Relaxed surfaces of Ni2Co3Te8 (P-3m1)

Miller indices refer to the conventional cell with roughly a = 7.7 Å, c = 5.4 Å. A slab's termination, or an adsorbate's site, needn't be the most stable one. Unless it was free, the lattice is the bulk crystal's, which may come from another functional.

A (0001) slab (12 Co, 8 Ni and 32 Te atoms), relaxed in r2SCAN:
52
Lattice="7.6855 0 0 0 13.3117 0 0 0 25.0716" pbc="T T F"
Ni 0 0.009 7.57
Te 0 2.266 8.45
Te 3.843 2.212 8.512
Te 1.878 5.514 8.508
Te 5.807 5.514 8.508
Te 0 8.881 8.532
Te 3.843 8.93 8.529
Te 1.951 12.195 8.487
Te 5.734 12.195 8.487
Co 3.843 -0.001 9.846
Co 1.894 3.317 9.831
Co 5.792 3.317 9.831
Co 0 6.607 9.85
Ni 3.843 6.651 9.774
Co 1.938 10.015 9.865
Co 5.748 10.015 9.865
Ni 0 13.307 10.002
Te 0 4.424 11.134
Te 3.843 4.394 11.056
Te 1.886 7.787 11.072
Te 5.8 7.787 11.072
Te 1.991 1.146 11.167
Te 5.694 1.146 11.167
Te 0 11.004 11.184
Te 3.843 11.104 11.162
Ni 3.843 6.678 12.484
Ni 0 13.289 12.588
Te 3.843 2.232 13.938
Te 1.851 5.51 13.905
Te 5.834 5.51 13.905
Te 0 8.864 13.91
Te 3.843 8.963 13.888
Te 0 2.261 14.015
Te 1.957 12.18 14
Te 5.728 12.18 14
Ni 3.843 6.66 15.07
Co 3.843 0.049 15.222
Co 1.949 3.339 15.24
Co 5.736 3.339 15.24
Co 0 6.657 15.226
Co 1.905 9.952 15.207
Co 5.78 9.952 15.207
Ni 0 0.005 15.297
Te 0 11.038 16.543
Te 3.843 11.086 16.54
Te 1.964 1.142 16.564
Te 5.721 1.142 16.564
Te 0 4.444 16.559
Te 3.843 4.39 16.622
Te 1.892 7.772 16.585
Te 5.794 7.772 16.585
Ni 3.843 6.647 17.501

A (0001) slab with F added as an adsorbate (12 Co, 1 F, 8 Ni and 32 Te atoms), relaxed in r2SCAN with the first 27 atoms held:
53
Lattice="7.6855 0 0 0 13.3117 0 0 0 25.0716" pbc="T T F"
Ni 0 0.009 6.32
Te 0 2.266 7.2
Te 1.951 12.195 7.237
Te 5.734 12.195 7.237
Te 3.843 2.212 7.262
Te 1.878 5.514 7.258
Te 5.807 5.514 7.258
Te 0 8.881 7.282
Te 3.843 8.93 7.279
Ni 3.843 6.651 8.524
Co 3.843 -0.001 8.596
Co 1.894 3.317 8.581
Co 5.792 3.317 8.581
Co 0 6.607 8.6
Co 1.938 10.015 8.615
Co 5.748 10.015 8.615
Ni 0 13.307 8.752
Te 3.843 4.394 9.806
Te 1.886 7.787 9.822
Te 5.8 7.787 9.822
Te 1.991 1.146 9.917
Te 5.694 1.146 9.917
Te 0 4.424 9.884
Te 0 11.004 9.934
Te 3.843 11.104 9.912
Ni 3.843 6.678 11.234
Ni 0 13.289 11.338
Te 3.842 8.947 12.647
Te 3.842 2.222 12.685
Te 1.856 5.495 12.655
Te 5.829 5.495 12.654
Te 0 8.849 12.678
Te 1.959 12.175 12.74
Te 5.726 12.175 12.74
Te 0 2.243 12.754
Ni 3.842 6.64 13.909
Co 3.842 0.046 13.962
Co 1.94 3.317 13.977
Co 5.744 3.317 13.977
Co -0.001 6.627 13.974
Co 1.905 9.955 13.957
Co 5.779 9.955 13.956
Ni 0 13.303 14.043
Te 1.962 1.132 15.302
Te 5.722 1.133 15.302
Te 0 4.42 15.294
Te 3.842 4.406 15.29
Te 1.906 7.755 15.265
Te 5.779 7.755 15.265
Te 0 11.031 15.289
Te 3.842 11.093 15.277
Ni 3.842 6.644 16.393
F 3.84 6.656 18.14
